Relaxed crystal structures

Ag2CuVTe4 (P-42m), relaxed in r2SCAN+rVV10:
{"group": "P-42m", "cell": {"a": 6.275, "c": 5.911}, "sites": [["Ag", "2e", 0.5, 0, 0], ["Cu", "1b", 0.5, 0.5, 0.5], ["V", "1d", 0.5, 0.5, 0], ["Te", "4n", 0.2643, 0.2643, 0.2625]]}

KCuTe3 (P21/m), relaxed in r2SCAN+rVV10:
{"group": "P2_1/m", "cell": {"a": 6.89, "b": 4.583, "c": 10.776, "beta": 101.22}, "sites": [["K", "2e", 0.2162, 0.75, 0.415], ["Cu", "2e", 0.9223, 0.25, 0.0484], ["Te", "2e", 0.2751, 0.25, 0.0105], ["Te", "2e", 0.4654, 0.25, 0.2648], ["Te", "2e", 0.8806, 0.25, 0.2793]]}

NaCuIn2Te4 (I-4), relaxed in r2SCAN+rVV10:
{"group": "I-4", "cell": {"a": 6.458, "c": 12.809}, "sites": [["Cu", "2a", 0, 0, 0], ["In", "2b", 0, 0, 0.5], ["Na", "2c", 0, 0.5, 0.25], ["In", "2d", 0, 0.5, 0.75], ["Te", "8g", 0.2443, 0.2252, 0.114]]}

LiCuIn2Te4 (P2221), relaxed in r2SCAN+rVV10:
{"group": "P222_1", "cell": {"a": 12.603, "b": 6.305, "c": 6.245}, "sites": [["Cu", "2a", 0.8797, 0, 0], ["In", "2a", 0.3711, 0, 0], ["Li", "2b", 0.6279, 0.5, 0], ["In", "2b", 0.1221, 0.5, 0], ["Te", "2c", 0, 0.22, 0.25], ["Te", "2d", 0.5, 0.2638, 0.25], ["Te", "4e", 0.2424, 0.7581, 0.2744]]}

LiCuIn2Te4 (Pc), relaxed in r2SCAN+rVV10:
{"group": "Pn", "cell": {"a": 8.859, "b": 7.695, "c": 7.315, "beta": 89.98}, "sites": [["Cu", "2a", 0.625, 0.8365, 0], ["Li", "2a", 0.8757, 0.3372, 0.0002], ["In", "2a", 0.1264, 0.8346, -0.0011], ["In", "2a", 0.3756, 0.3282, -0.0014], ["Te", "2a", 0.1337, 0.8494, 0.3832], ["Te", "2a", 0.618, 0.829, 0.3516], ["Te", "2a", 0.3594, 0.3281, 0.3828], ["Te", "2a", 0.892, 0.3267, 0.3729]]}

LiCuZnIn2Te5 (P1), relaxed in r2SCAN+rVV10:
{"group": "P1", "cell": {"a": 7.618, "b": 7.687, "c": 6.248, "alpha": 65.98, "beta": 65.82, "gamma": 80.61}, "sites": [["Zn", "1a", 0, 0, 0], ["In", "1a", 0.2055, 0.6147, 0.6047], ["In", "1a", 0.419, 0.2057, 0.1902], ["Cu", "1a", 0.6131, 0.8135, 0.7839], ["Li", "1a", 0.8086, 0.4086, 0.378], ["Te", "1a", 0.3153, 0.9049, 0.1115], ["Te", "1a", 0.5284, 0.5251, 0.7344], ["Te", "1a", 0.7214, 0.0928, 0.3542], ["Te", "1a", 0.8878, 0.7211, 0.9475], ["Te", "1a", 0.0971, 0.2991, 0.5596]]}

Cu3NbTe4 (P-42m), relaxed in r2SCAN+rVV10:
{"group": "P-42m", "cell": {"a": 5.885, "c": 6.084}, "sites": [["Nb", "1a", 0, 0, 0], ["Cu", "2e", 0.5, 0, 0], ["Cu", "1b", 0.5, 0.5, 0.5], ["Te", "4n", 0.2522, 0.2522, 0.2562]]}

Cu3NbTe4 (P3m1), relaxed in r2SCAN+rVV10:
{"group": "P3m1", "cell": {"a": 4.006, "c": 14.023}, "sites": [["Nb", "1a", 0, 0, 0], ["Te", "1c", "2/3", "1/3", 0.1172], ["Cu", "1c", "2/3", "1/3", 0.3], ["Te", "1b", "1/3", "2/3", 0.3678], ["Cu", "1b", "1/3", "2/3", 0.5472], ["Te", "1c", "2/3", "1/3", 0.6172], ["Cu", "1c", "2/3", "1/3", 0.7939], ["Te", "1b", "1/3", "2/3", 0.8723]]}
